Relaxed point defects in Si8Ge (F-43m)

Each is one defect in a periodic cell, named by the atoms that it adds and removes. Nearby atoms may have rearranged, and its site needn't be the most stable one. Unless it was free, the lattice is the bulk crystal's, which may come from another functional.

One Ge vacancy (Ge5Si48, charge -2), loosely relaxed in r2SCAN:
53
Lattice="-8.1986 0 8.1986 0 8.1986 8.1986 -8.1986 8.1986 0" pbc="T T T"
Si -2.731 0.002 2.734
Si -5.464 2.734 2.746
Si -2.717 5.431 2.747
Si -8.19 5.478 2.748
Si -4.099 4.089 4.111
Si -6.816 6.835 4.099
Si -9.56 9.601 4.059
Si -8.173 2.745 5.479
Si -2.76 2.701 5.458
Si -5.478 5.438 5.466
Si -10.931 5.525 5.492
Si -13.586 8.239 5.497
Ge -8.318 8.154 5.517
Si -2.723 8.189 5.468
Si -5.487 10.927 5.473
Si -4.087 6.805 6.81
Si -6.875 9.562 6.806
Si -9.591 12.308 6.783
Si -6.803 4.071 6.873
Si -11.972 9.336 6.96
Si -10.059 7.128 7.071
Ge -8.342 5.551 8.058
Si -13.533 10.837 8.09
Si -10.924 2.737 8.206
Si -13.568 5.525 8.2
Si -16.358 8.198 8.2
Ge -5.486 8.187 8.198
Ge -8.296 10.88 8.21
Si -10.93 13.652 8.199
Si -6.899 6.793 9.542
Si -12.014 6.918 9.489
Si -9.88 9.469 9.523
Si -14.938 9.557 9.526
Si -12.315 12.273 9.546
Si -9.54 4.092 9.558
Si -4.089 9.574 9.57
Si -6.813 12.325 9.59
Si -9.555 15.035 9.551
Si -5.488 5.471 10.887
Si -13.568 8.156 10.882
Ge -8.276 8.234 10.888
Si -16.357 10.908 10.879
Si -10.937 10.971 10.975
Si -9.558 6.798 12.32
Si -12.305 9.571 12.309
Si -6.816 9.569 12.323
Si -15.027 12.292 12.27
Si -9.559 12.336 12.344
Si -12.323 15.018 12.275
Si -16.365 13.662 13.676
Si -9.548 9.561 15.032
Si -12.29 12.298 15.006
Si -14.975 15.045 15.017

One Ge vacancy (Ge5Si48, charge -4), loosely relaxed in r2SCAN:
53
Lattice="-8.1986 0 8.1986 0 8.1986 8.1986 -8.1986 8.1986 0" pbc="T T T"
Si -2.723 2.72 0.011
Si -2.728 5.416 2.693
Si -5.436 2.709 2.756
Si -8.179 5.446 2.777
Si -10.889 8.168 2.779
Si -4.069 4.075 4.112
Si -6.813 6.858 4.1
Si -9.467 9.522 4.103
Si -10.903 10.864 5.45
Si -8.169 2.751 5.469
Si -5.466 5.432 5.454
Si -13.599 8.171 5.464
Si -10.79 5.569 5.694
Ge -8.322 8.008 5.67
Si -6.794 9.531 6.733
Si -4.052 6.789 6.784
Si -9.547 12.277 6.783
Si -6.885 4.164 6.887
Si -12.176 9.442 6.887
Ge -8.586 5.819 7.812
Si -10.645 7.857 7.919
Si -5.431 2.711 8.108
Ge -5.432 8.178 8.19
Ge -8.162 10.882 8.181
Si -10.897 13.635 8.179
Si -5.433 13.62 8.2
Si -6.87 6.719 9.432
Si -9.634 9.459 9.442
Si -9.516 4.143 9.459
Si -12.21 6.835 9.457
Si -14.985 9.562 9.525
Si -12.282 12.257 9.532
Si -4.045 9.54 9.597
Si -6.81 12.289 9.594
Si -9.536 15.004 9.564
Si -8.21 2.736 10.864
Si -5.446 5.485 10.875
Si -13.616 8.139 10.867
Ge -8.154 8.179 10.87
Si -10.86 10.899 10.88
Si -12.261 9.54 12.229
Si -14.998 12.277 12.227
Si -9.549 6.789 12.252
Si -6.805 9.549 12.328
Si -9.613 12.323 12.347
Si -12.224 14.933 12.337
Si -10.895 8.172 13.629
Si -13.63 10.908 13.618
Si -16.369 13.638 13.627
Si -9.546 9.556 15.013
Si -12.269 12.274 14.976
Si -14.996 14.997 15.009
Si -16.371 16.373 16.382

One Ge vacancy (Ge5Si48, charge +1, atomic moments summing to 0.4 μB), relaxed in r2SCAN:
53
Lattice="-8.1986 0 8.1986 0 8.1986 8.1986 -8.1986 8.1986 0" pbc="T T T"
Si -5.454 2.729 2.741
Si -8.196 10.928 2.735
Si -4.109 4.095 4.101
Si -6.819 6.801 4.087
Si -9.593 9.59 4.07
Si -8.198 2.73 5.471
Si -5.46 5.455 5.462
Si -13.638 8.181 5.486
Ge -8.233 8.217 5.467
Si -10.926 10.932 5.47
Si -6.811 4.075 6.811
Si -9.59 6.806 6.846
Si -4.076 6.812 6.802
Si -12.327 9.617 6.818
Si -6.807 9.575 6.802
Si -9.589 12.34 6.799
Si -8.199 0.002 8.197
Ge -8.205 5.449 8.202
Si -2.733 5.475 8.199
Ge -5.449 8.193 8.192
Si -13.658 10.932 8.208
Ge -8.214 10.938 8.152
Si -2.731 10.921 8.202
Si -9.577 4.065 9.577
Si -12.338 6.775 9.617
Si -6.802 6.801 9.571
Si -15.038 9.569 9.552
Si -9.576 9.606 9.599
Si -4.083 9.575 9.576
Si -12.301 12.312 9.557
Si -6.814 12.318 9.607
Si -9.565 15.039 9.557
Si -10.916 5.454 10.929
Si -13.659 8.221 10.915
Ge -8.207 8.174 10.916
Si -2.734 8.2 10.93
Si -10.959 10.939 10.928
Si -13.655 13.662 10.943
Si -8.209 13.67 10.933
Si -9.58 6.814 12.313
Si -12.297 9.563 12.297
Si -6.808 9.588 12.326
Si -15.03 12.297 12.289
Si -9.555 12.301 12.308
Si -12.291 15.032 12.294
Si -8.193 5.47 13.655
Si -10.928 8.196 13.658
Si -13.659 10.936 13.65
Si -10.952 13.671 13.677
Si -9.566 9.559 15.025
Si -12.294 12.278 15.023
Si -15.038 15.037 15.023
Si -13.652 13.672 16.358

One Ge vacancy (Ge5Si48, charge -1, atomic moments summing to 0.4 μB), loosely relaxed in r2SCAN:
53
Lattice="-8.1986 0 8.1986 0 8.1986 8.1986 -8.1986 8.1986 0" pbc="T T T"
Si -5.453 2.731 2.751
Si -2.727 5.436 2.76
Si -8.205 5.475 2.752
Si -9.555 9.613 4.017
Si -4.1 4.076 4.131
Si -6.837 6.815 4.122
Si -8.177 2.749 5.491
Si -5.477 5.436 5.477
Si -10.958 5.538 5.48
Si -13.597 8.196 5.474
Ge -8.295 8.197 5.479
Si -2.725 8.19 5.475
Si -10.932 10.881 5.451
Si -5.479 10.944 5.469
Si -8.175 13.649 5.472
Si -4.084 6.802 6.813
Si -6.854 9.573 6.799
Si -9.591 12.299 6.788
Si -6.804 4.073 6.877
Si -9.994 7.177 6.934
Si -11.992 9.287 6.871
Ge -8.354 5.593 8.064
Si -13.517 10.794 8.091
Si -10.93 2.745 8.199
Si -13.609 5.507 8.206
Si -16.368 8.193 8.192
Ge -5.477 8.193 8.19
Ge -8.26 10.899 8.205
Si -10.926 13.647 8.195
Si -9.564 4.122 9.541
Si -6.875 6.794 9.533
Si -14.963 9.56 9.519
Si -12.297 12.248 9.527
Si -9.557 15.031 9.547
Si -12.208 6.859 9.611
Si -9.679 9.533 9.633
Si -4.088 9.579 9.564
Si -6.814 12.322 9.61
Si -8.168 2.742 10.853
Si -5.481 5.442 10.863
Si -13.646 8.19 10.939
Ge -8.202 8.197 10.947
Si -2.733 8.2 10.916
Si -10.938 10.961 10.98
Si -12.329 15.007 12.237
Si -9.566 6.799 12.332
Si -12.305 9.569 12.32
Si -15.028 12.292 12.26
Si -6.793 9.585 12.353
Si -9.561 12.338 12.358
Si -9.554 9.565 15.035
Si -12.296 12.313 15.014
Si -14.995 15.033 15.014

One Ge vacancy (Ge5Si48, charge -3, atomic moments summing to 0.5 μB), loosely relaxed in r2SCAN:
53
Lattice="-8.1986 0 8.1986 0 8.1986 8.1986 -8.1986 8.1986 0" pbc="T T T"
Si -8.161 5.438 2.74
Si -2.727 5.414 2.704
Si -10.897 8.18 2.742
Si -5.43 2.71 2.753
Si -4.068 4.073 4.118
Si -6.802 6.829 4.082
Si -9.495 9.539 4.078
Si -8.15 2.747 5.475
Si -5.478 5.413 5.46
Si -10.794 5.523 5.547
Si -13.588 8.179 5.473
Si -10.91 10.859 5.458
Ge -8.326 8.009 5.566
Si -6.82 9.511 6.75
Si -4.063 6.78 6.78
Si -9.551 12.273 6.785
Si -6.89 4.161 6.907
Si -12.179 9.449 6.906
Ge -8.583 5.806 7.85
Si -10.669 7.911 7.992
Si -5.437 2.712 8.108
Si -10.901 2.725 8.214
Si -13.613 5.447 8.208
Ge -5.451 8.16 8.186
Ge -8.174 10.876 8.187
Si -10.903 13.633 8.177
Si -9.508 4.144 9.484
Si -6.884 6.723 9.457
Si -12.208 6.852 9.498
Si -9.626 9.467 9.486
Si -14.983 9.565 9.529
Si -12.288 12.255 9.53
Si -4.059 9.546 9.572
Si -6.791 12.281 9.57
Si -9.534 15.004 9.552
Si -8.2 2.735 10.868
Si -5.454 5.467 10.873
Si -13.624 8.152 10.879
Ge -8.15 8.179 10.894
Si -10.883 10.897 10.884
Si -12.267 9.539 12.248
Si -15.002 12.277 12.242
Si -9.552 6.787 12.265
Si -6.79 9.55 12.333
Si -9.563 12.284 12.3
Si -12.241 14.967 12.303
Si -10.898 8.169 13.639
Si -13.629 10.915 13.627
Si -16.368 13.641 13.64
Si -9.54 9.557 15.009
Si -12.238 12.299 15.006
Si -14.987 15.003 15.011
Si -16.365 16.378 16.381

One Si vacancy (Ge6Si47, charge -2), relaxed in r2SCAN:
53
Lattice="-8.1986 0 8.1986 0 8.1986 8.1986 -8.1986 8.1986 0" pbc="T T T"
Si -2.742 0.018 2.735
Si -2.747 5.448 2.733
Si -8.183 5.455 2.736
Si -5.459 2.739 2.768
Si -4.099 4.105 4.129
Si -6.829 6.823 4.101
Si -9.574 9.592 4.084
Si -8.17 2.762 5.498
Si -5.498 5.433 5.489
Si -10.804 5.557 5.494
Ge -8.358 8.074 5.497
Si -13.622 8.226 5.501
Si -2.725 8.193 5.477
Si -10.963 10.909 5.484
Si -8.2 13.672 5.478
Si -4.094 6.805 6.811
Si -6.877 9.527 6.822
Si -9.589 12.306 6.813
Si -6.895 4.159 6.927
Si -12.227 9.507 6.927
Ge -8.532 5.734 7.939
Ge -10.633 7.898 7.947
Si -5.462 2.734 8.149
Si -10.913 2.754 8.232
Si -13.635 5.485 8.227
Si -16.388 8.205 8.207
Ge -5.486 8.173 8.215
Ge -8.223 10.917 8.225
Si -10.935 13.661 8.206
Si -9.528 4.148 9.548
Si -6.897 6.749 9.527
Si -12.241 6.865 9.541
Si -9.653 9.51 9.54
Si -15.01 9.582 9.561
Si -4.098 9.587 9.577
Si -12.313 12.284 9.564
Si -6.805 12.306 9.578
Si -9.562 15.034 9.572
Si -8.205 2.752 10.91
Si -5.474 5.478 10.919
Si -13.647 8.184 10.913
Ge -8.188 8.21 10.925
Si -10.925 10.923 10.921
Si -9.579 6.816 12.302
Si -12.294 9.559 12.294
Si -6.814 9.575 12.349
Si -15.03 12.306 12.293
Si -9.563 12.297 12.308
Si -12.274 15.028 12.322
Si -13.657 10.939 13.658
Si -9.56 9.58 15.036
Si -12.234 12.355 15.049
Si -15.01 15.037 15.034

One Si vacancy (Ge6Si47, charge -4), loosely relaxed in r2SCAN:
53
Lattice="-8.1986 0 8.1986 0 8.1986 8.1986 -8.1986 8.1986 0" pbc="T T T"
Si -2.748 2.746 0.032
Si -5.465 5.446 0.032
Si -8.196 8.204 0.014
Si -2.751 5.443 2.715
Si -5.459 2.74 2.781
Si -8.208 5.478 2.805
Si -10.918 8.193 2.805
Si -4.086 4.104 4.132
Si -6.836 6.885 4.129
Si -9.502 9.546 4.139
Si -8.196 2.77 5.491
Si -5.481 5.458 5.476
Si -13.642 8.204 5.483
Si -10.934 10.903 5.477
Si -10.828 5.591 5.698
Ge -8.338 8.036 5.693
Si -4.078 6.82 6.813
Si -6.824 9.564 6.761
Si -9.573 12.307 6.815
Si -6.892 4.173 6.896
Si -12.236 9.497 6.89
Ge -8.549 5.796 7.864
Ge -10.626 7.836 7.869
Si -5.462 2.736 8.142
Ge -5.458 8.214 8.215
Ge -8.183 10.92 8.218
Si -10.929 13.66 8.209
Si -9.538 4.155 9.492
Si -12.248 6.845 9.49
Si -6.884 6.753 9.467
Si -9.65 9.503 9.477
Si -15.012 9.586 9.561
Si -4.068 9.57 9.625
Si -12.311 12.28 9.564
Si -6.837 12.322 9.625
Si -9.564 15.032 9.588
Si -8.239 2.754 10.902
Si -5.475 5.508 10.905
Si -13.638 8.16 10.896
Ge -8.185 8.208 10.894
Si -10.882 10.927 10.912
Si -9.578 6.816 12.278
Si -12.29 9.571 12.257
Si -6.833 9.575 12.343
Si -15.026 12.301 12.257
Si -9.638 12.351 12.373
Si -12.261 14.966 12.36
Si -8.198 5.467 13.654
Si -10.925 8.2 13.652
Si -13.656 10.938 13.651
Si -9.573 9.578 15.038
Si -12.296 12.306 15.002
Si -15.024 15.023 15.036

One Si vacancy (Ge6Si47, charge +1, atomic moments summing to 0.5 μB), relaxed in r2SCAN:
53
Lattice="-8.1986 0 8.1986 0 8.1986 8.1986 -8.1986 8.1986 0" pbc="T T T"
Si -2.728 2.72 0.014
Si -5.477 5.471 0.014
Si -8.201 8.195 0.009
Si -8.2 5.464 2.737
Si -2.737 5.457 2.749
Si -10.931 8.2 2.737
Si -5.459 2.74 2.754
Si -4.098 4.1 4.098
Si -6.806 6.781 4.093
Si -9.61 9.596 4.089
Ge -8.157 8.244 5.415
Si -5.478 0.008 5.478
Si -8.195 2.717 5.478
Si -2.745 2.755 5.47
Si -5.447 5.449 5.471
Si -0.003 5.474 5.471
Si -2.727 8.19 5.471
Si -6.818 4.08 6.805
Si -4.072 6.808 6.814
Si -12.311 9.582 6.804
Si -9.585 12.329 6.814
Si -6.814 9.584 6.863
Ge -8.216 5.47 8.15
Ge -10.919 8.187 8.148
Si -5.467 2.73 8.197
Ge -5.429 8.196 8.209
Ge -8.2 10.969 8.21
Si -10.928 13.668 8.209
Si -9.598 4.109 9.563
Si -12.282 6.793 9.56
Si -6.835 6.835 9.56
Si -15.031 9.565 9.557
Si -9.566 9.564 9.561
Si -4.08 9.586 9.596
Si -12.3 12.294 9.555
Si -6.812 12.318 9.597
Si -9.564 15.032 9.573
Si -8.191 2.742 10.916
Si -5.473 5.446 10.92
Si -13.654 8.207 10.915
Ge -8.198 8.201 10.949
Si -10.947 10.923 10.921
Si -9.58 6.815 12.313
Si -12.288 9.55 12.293
Si -6.817 9.581 12.317
Si -15.044 12.306 12.293
Si -9.541 12.282 12.302
Si -12.308 15.059 12.304
Si -13.661 10.934 13.626
Si -11.009 13.583 13.586
Si -9.566 9.555 15.035
Si -15.035 15.033 15.035
Si -12.299 12.296 15.073

One Si vacancy (Ge6Si47, charge -1, atomic moments summing to 0.5 μB), relaxed in r2SCAN:
53
Lattice="-8.1986 0 8.1986 0 8.1986 8.1986 -8.1986 8.1986 0" pbc="T T T"
Si -2.718 2.735 0.034
Si -5.455 5.482 0.029
Si -8.195 8.199 0.012
Si -2.741 5.449 2.725
Si -5.459 2.739 2.768
Si -8.194 5.461 2.751
Si -10.935 8.205 2.751
Si -4.095 4.108 4.116
Si -6.809 6.801 4.106
Si -9.595 9.608 4.091
Si -8.172 2.742 5.497
Si -2.767 2.731 5.489
Si -5.476 5.429 5.493
Si -0.007 5.478 5.473
Si -13.646 8.226 5.498
Ge -8.231 8.194 5.457
Si -2.721 8.187 5.473
Si -4.083 6.807 6.813
Si -9.587 12.318 6.815
Si -6.874 4.134 6.903
Si -12.257 9.53 6.901
Si -6.831 9.572 6.859
Ge -8.46 5.677 7.956
Ge -10.694 7.967 7.957
Si -5.464 2.732 8.174
Ge -5.459 8.177 8.223
Ge -8.217 10.946 8.231
Si -10.933 13.664 8.212
Si -9.54 4.141 9.537
Si -12.241 6.848 9.531
Si -6.888 6.766 9.521
Si -9.636 9.521 9.53
Si -15.019 9.574 9.565
Si -4.087 9.581 9.598
Si -12.309 12.288 9.567
Si -6.81 12.318 9.599
Si -9.563 15.033 9.58
Si -8.2 2.754 10.908
Si -5.481 5.468 10.915
Si -13.641 8.191 10.908
Ge -8.193 8.207 10.917
Si -10.932 10.917 10.917
Si -9.578 6.816 12.294
Si -12.289 9.553 12.295
Si -6.82 9.573 12.333
Si -15.038 12.308 12.295
Si -9.555 12.279 12.312
Si -12.298 15.039 12.323
Si -13.658 10.936 13.642
Si -10.92 13.649 13.654
Si -9.563 9.569 15.038
Si -15.022 15.035 15.035
Si -12.279 12.31 15.071

One Si vacancy (Ge6Si47, charge -3, atomic moments summing to 0.5 μB), loosely relaxed in r2SCAN:
53
Lattice="-8.1986 0 8.1986 0 8.1986 8.1986 -8.1986 8.1986 0" pbc="T T T"
Si -2.726 2.754 0.039
Si -5.448 5.471 0.037
Si -2.75 5.443 2.724
Si -5.458 2.741 2.775
Si -8.191 5.469 2.769
Si -10.927 8.209 2.768
Si -4.089 4.104 4.135
Si -6.831 6.861 4.112
Si -9.529 9.565 4.112
Si -8.179 2.773 5.496
Si -5.496 5.445 5.48
Si -13.628 8.22 5.495
Si -10.947 10.897 5.481
Si -10.84 5.559 5.568
Ge -8.349 8.045 5.597
Si -4.09 6.811 6.81
Si -6.851 9.545 6.785
Si -9.582 12.303 6.812
Si -6.892 4.169 6.918
Si -12.23 9.502 6.916
Ge -8.532 5.762 7.918
Ge -10.64 7.868 7.925
Si -5.463 2.735 8.144
Si -16.39 8.206 8.209
Ge -5.477 8.192 8.215
Ge -8.205 10.913 8.22
Si -10.931 13.662 8.206
Si -9.527 4.154 9.524
Si -6.895 6.751 9.5
Si -12.243 6.861 9.522
Si -9.651 9.502 9.507
Si -15.009 9.585 9.561
Si -4.084 9.578 9.596
Si -12.312 12.282 9.56
Si -6.822 12.312 9.597
Si -9.562 15.034 9.579
Si -8.224 2.751 10.907
Si -5.476 5.491 10.909
Si -13.644 8.171 10.906
Ge -8.184 8.213 10.911
Si -10.905 10.922 10.912
Si -9.578 6.816 12.287
Si -12.293 9.566 12.274
Si -6.824 9.578 12.348
Si -15.028 12.302 12.274
Si -9.596 12.319 12.331
Si -12.277 15.005 12.329
Si -8.199 5.47 13.665
Si -10.924 8.196 13.665
Si -13.655 10.94 13.659
Si -9.565 9.583 15.035
Si -12.268 12.328 15.033
Si -15.014 15.031 15.035

One interstitial Ge atom (Ge7Si48, charge +2), relaxed in r2SCAN:
55
Lattice="-8.1986 0 8.1986 0 8.1986 8.1986 -8.1986 8.1986 0" pbc="T T T"
Si -5.445 2.734 2.725
Si -2.734 5.442 2.725
Si -6.776 6.774 4.038
Si -9.601 9.601 4.037
Si -4.088 4.087 4.069
Ge -8.189 8.187 5.342
Si -2.737 2.738 5.436
Si -5.44 5.437 5.436
Si -9.622 6.75 6.738
Si -6.754 9.626 6.736
Si -6.776 4.044 6.771
Si -4.047 6.773 6.769
Si -12.328 9.6 6.768
Si -9.601 12.33 6.769
Ge -8.191 5.352 8.179
Ge -11.016 8.188 8.175
Ge -8.183 8.187 8.188
Ge -5.359 8.187 8.176
Si -13.656 10.915 8.201
Ge -8.189 11.021 8.177
Si -10.918 13.656 8.202
Si -15.021 9.548 9.55
Si -12.288 12.285 9.537
Si -9.552 15.024 9.548
Si -9.593 4.046 9.585
Si -6.731 6.726 9.625
Si -12.321 6.784 9.581
Si -9.644 9.645 9.624
Si -4.053 9.591 9.584
Si -6.785 12.326 9.582
Si -13.651 8.191 10.915
Si -16.377 10.918 10.916
Si -8.198 13.653 10.916
Si -10.921 16.38 10.916
Ge -8.187 8.187 11.003
Si -10.971 10.967 10.992
Si -13.601 13.605 10.994
Si -9.593 6.78 12.31
Si -12.288 9.533 12.292
Si -6.783 9.593 12.311
Si -15.039 12.284 12.293
Si -9.536 12.288 12.294
Si -12.285 15.041 12.294
Si -13.589 10.98 13.612
Si -10.984 13.593 13.613
Si -10.91 8.189 13.657
Si -8.194 10.908 13.658
Si -16.381 13.664 13.658
Si -13.665 16.384 13.659
Si -9.549 9.545 15.022
Si -12.287 12.287 15.04
Si -15.026 15.026 15.021
Si -10.914 10.91 16.384
Si -13.661 13.663 16.384
Si -16.385 16.386 16.392

One interstitial Ge atom (Ge7Si48, charge -2), loosely relaxed in r2SCAN:
55
Lattice="-8.1986 0 8.1986 0 8.1986 8.1986 -8.1986 8.1986 0" pbc="T T T"
Si -2.736 2.751 0.025
Si -8.19 8.191 0.015
Si -10.925 8.201 2.745
Si -5.448 2.728 2.787
Si -8.191 5.459 2.762
Si -2.718 5.46 2.789
Si -6.752 6.799 4.046
Si -4.06 4.095 4.097
Si -9.568 9.587 4.078
Ge -8.108 8.182 5.392
Si -2.728 2.749 5.459
Si -5.435 5.441 5.463
Si -10.937 5.49 5.487
Si -2.728 8.201 5.495
Si -5.46 10.95 5.515
Si -8.212 13.656 5.519
Si -6.812 4.088 6.813
Si -9.544 6.842 6.772
Si -4.076 6.802 6.834
Si -12.369 9.633 6.771
Si -6.821 9.6 6.822
Si -9.576 12.296 6.84
Ge -11.904 7.211 7.536
Ge -10.129 9.107 7.552
Ge -8.216 5.48 8.206
Ge -5.456 8.206 8.214
Si -13.667 10.925 8.222
Si -10.922 13.654 8.225
Ge -8.176 10.957 8.275
Si -5.512 13.623 8.285
Si -9.582 4.101 9.594
Si -6.82 6.813 9.593
Si -15.015 9.556 9.571
Si -4.077 9.589 9.601
Si -12.303 12.288 9.587
Si -6.811 12.293 9.641
Si -9.556 15.026 9.584
Si -12.37 6.741 9.707
Si -9.572 9.614 9.712
Si -16.388 10.936 10.939
Si -13.645 8.214 10.959
Ge -8.207 8.176 10.985
Si -10.961 10.944 11
Si -13.665 13.662 10.957
Si -12.312 9.574 12.35
Si -6.81 9.552 12.326
Si -15.031 12.302 12.329
Si -9.588 12.32 12.308
Si -12.3 15.034 12.289
Si -9.58 6.795 12.365
Si -8.201 10.932 13.658
Si -13.677 16.376 13.695
Si -9.562 9.572 15.048
Si -12.306 12.34 15.074
Si -15.021 14.995 15.07

One interstitial Ge atom (Ge7Si48, charge +1, atomic moments summing to 0.3 μB), relaxed in r2SCAN:
55
Lattice="-8.1986 0 8.1986 0 8.1986 8.1986 -8.1986 8.1986 0" pbc="T T T"
Si -5.442 2.733 2.727
Si -2.735 5.442 2.727
Si -6.779 6.777 4.046
Si -9.597 9.597 4.047
Si -4.089 4.088 4.077
Si -2.738 2.738 5.446
Si -5.44 5.438 5.447
Ge -8.188 8.187 5.36
Si -9.636 6.739 6.748
Si -6.739 9.636 6.747
Si -6.778 4.037 6.767
Si -4.038 6.777 6.767
Si -12.337 9.596 6.766
Si -9.598 12.336 6.766
Ge -8.19 5.345 8.185
Ge -11.031 8.18 8.183
Ge -8.185 8.186 8.169
Ge -5.344 8.195 8.183
Si -13.659 10.914 8.203
Ge -8.187 11.028 8.184
Si -10.916 13.658 8.204
Si -15.021 9.551 9.55
Si -12.287 12.286 9.54
Si -9.553 15.022 9.548
Si -9.594 4.039 9.587
Si -6.732 6.736 9.594
Si -12.341 6.778 9.586
Si -9.642 9.635 9.594
Si -4.034 9.596 9.587
Si -6.783 12.335 9.586
Si -13.66 8.192 10.924
Si -16.377 10.915 10.924
Si -8.197 13.658 10.923
Si -10.914 16.38 10.925
Ge -8.187 8.186 10.987
Si -10.962 10.956 10.981
Si -13.61 13.616 10.982
Si -9.592 6.782 12.302
Si -12.292 9.536 12.288
Si -6.784 9.592 12.303
Si -15.033 12.284 12.287
Si -9.54 12.288 12.287
Si -12.282 15.037 12.29
Si -13.59 10.981 13.619
Si -10.983 13.592 13.62
Si -10.91 8.187 13.653
Si -5.467 8.186 13.654
Si -8.192 10.908 13.654
Si -16.382 13.664 13.653
Si -9.551 9.546 15.014
Si -12.287 12.286 15.044
Si -15.025 15.026 15.014
Si -10.907 10.91 16.388
Si -13.668 13.662 16.388
Si -16.386 16.386 16.392

One interstitial Ge atom (Ge7Si48, charge -1, atomic moments summing to 0.4 μB), loosely relaxed in r2SCAN:
55
Lattice="-8.1986 0 8.1986 0 8.1986 8.1986 -8.1986 8.1986 0" pbc="T T T"
Si -2.737 2.741 0.023
Si -8.195 8.19 0.018
Si -5.506 5.425 0.083
Si -10.929 8.2 2.741
Si -8.195 10.938 2.747
Si -5.444 2.726 2.787
Si -8.194 5.462 2.761
Si -2.711 5.451 2.784
Si -4.058 4.083 4.105
Si -6.761 6.799 4.051
Si -9.573 9.583 4.073
Ge -8.12 8.188 5.392
Si -5.433 5.442 5.46
Si -10.947 5.47 5.482
Si -2.729 8.197 5.492
Si -10.915 10.939 5.476
Si -5.464 10.943 5.513
Si -8.21 13.654 5.518
Si -6.816 4.084 6.807
Si -9.526 6.817 6.76
Si -4.077 6.803 6.83
Si -12.394 9.645 6.765
Si -6.829 9.597 6.836
Si -9.57 12.3 6.851
Ge -11.893 7.257 7.525
Ge -10.109 9.107 7.542
Ge -8.207 5.471 8.215
Ge -5.454 8.204 8.211
Si -13.674 10.935 8.232
Si -10.923 13.66 8.223
Ge -8.162 10.975 8.284
Si -9.579 4.09 9.592
Si -6.814 6.815 9.595
Si -15.029 9.56 9.578
Si -4.082 9.584 9.599
Si -12.3 12.296 9.584
Si -6.801 12.302 9.647
Si -9.557 15.027 9.585
Si -12.374 6.74 9.717
Si -9.553 9.634 9.718
Si -13.652 8.221 10.959
Ge -8.2 8.173 10.981
Si -10.962 10.953 10.995
Si -13.664 13.659 10.958
Si -12.307 9.574 12.343
Si -6.816 9.557 12.326
Si -15.033 12.3 12.33
Si -9.582 12.316 12.31
Si -12.301 15.034 12.293
Si -9.576 6.8 12.358
Si -8.203 10.93 13.663
Si -13.692 16.371 13.683
Si -9.56 9.57 15.048
Si -12.314 12.319 15.07
Si -15.03 14.996 15.069

One interstitial Si atom (Ge6Si49, charge -2), loosely relaxed in r2SCAN:
55
Lattice="-8.1986 0 8.1986 0 8.1986 8.1986 -8.1986 8.1986 0" pbc="T T T"
Si -2.736 2.755 0.024
Si -8.189 8.193 0.017
Si -5.48 5.463 0.065
Si -10.927 8.2 2.74
Si -5.449 2.737 2.777
Si -8.182 5.461 2.753
Si -2.72 5.466 2.786
Si -8.197 10.93 2.752
Si -6.753 6.801 4.049
Si -4.058 4.091 4.098
Si -9.573 9.578 4.085
Ge -8.129 8.162 5.405
Si -5.435 5.439 5.461
Si -10.944 5.492 5.483
Si -2.726 8.2 5.495
Si -10.939 10.927 5.472
Si -5.461 10.947 5.516
Si -8.213 13.651 5.521
Si -6.817 4.086 6.813
Si -9.594 6.838 6.801
Si -4.076 6.801 6.832
Si -12.376 9.588 6.792
Si -6.827 9.59 6.818
Si -9.578 12.284 6.841
Si -11.893 7.222 7.544
Ge -10.139 9.104 7.573
Ge -8.226 5.48 8.209
Ge -5.456 8.204 8.211
Si -13.669 10.919 8.221
Si -10.923 13.649 8.222
Ge -8.16 10.963 8.274
Si -9.58 4.096 9.603
Si -6.822 6.813 9.591
Si -15.02 9.559 9.579
Si -4.078 9.59 9.597
Si -12.303 12.283 9.585
Si -6.789 12.317 9.621
Si -9.557 15.024 9.581
Si -12.333 6.778 9.671
Si -9.554 9.628 9.72
Si -13.641 8.211 10.955
Ge -8.201 8.176 10.989
Si -10.958 10.948 11.003
Si -13.668 13.657 10.955
Si -12.312 9.574 12.349
Si -6.807 9.558 12.322
Si -15.034 12.298 12.331
Si -9.583 12.328 12.305
Si -12.303 15.034 12.284
Si -9.576 6.794 12.366
Si -8.202 10.934 13.656
Si -13.682 16.37 13.689
Si -9.559 9.576 15.05
Si -12.306 12.343 15.07
Si -15.025 14.997 15.065

One interstitial Si atom (Ge6Si49, charge +1, atomic moments summing to 0.3 μB), relaxed in r2SCAN:
55
Lattice="-8.1986 0 8.1986 0 8.1986 8.1986 -8.1986 8.1986 0" pbc="T T T"
Si -5.441 2.735 2.726
Si -2.737 5.441 2.726
Si -5.463 8.192 2.727
Si -4.089 4.088 4.079
Si -6.782 6.779 4.052
Si -9.594 9.594 4.053
Si -2.738 2.737 5.446
Si -5.44 5.439 5.448
Ge -8.188 8.186 5.381
Si -6.781 4.04 6.768
Si -9.619 6.759 6.778
Si -4.039 6.78 6.768
Si -12.337 9.594 6.766
Si -6.758 9.617 6.777
Si -9.595 12.335 6.766
Ge -8.192 5.354 8.19
Ge -11.026 8.178 8.187
Si -8.184 8.185 8.168
Ge -5.351 8.197 8.188
Si -13.657 10.915 8.202
Ge -8.186 11.021 8.188
Si -10.917 13.656 8.202
Si -15.021 9.551 9.549
Si -12.287 12.285 9.544
Si -9.553 15.022 9.548
Si -9.595 4.036 9.587
Si -12.344 6.776 9.586
Si -6.756 6.76 9.569
Si -9.617 9.612 9.568
Si -4.031 9.597 9.587
Si -6.782 12.337 9.586
Si -16.377 10.913 10.926
Si -8.198 13.659 10.925
Si -10.912 16.38 10.926
Ge -8.187 8.187 10.975
Si -10.951 10.944 10.968
Si -13.621 13.627 10.97
Si -9.589 6.784 12.297
Si -12.292 9.538 12.287
Si -6.786 9.59 12.297
Si -15.03 12.283 12.286
Si -9.543 12.288 12.286
Si -12.281 15.033 12.289
Si -8.183 5.465 13.649
Si -10.91 8.188 13.649
Si -5.467 8.185 13.649
Si -13.598 10.972 13.627
Si -10.974 13.6 13.628
Si -8.192 10.909 13.65
Si -9.55 9.546 15.013
Si -12.287 12.286 15.041
Si -15.025 15.026 15.012
Si -10.908 10.911 16.387
Si -13.668 13.662 16.386
Si -16.386 16.386 16.39
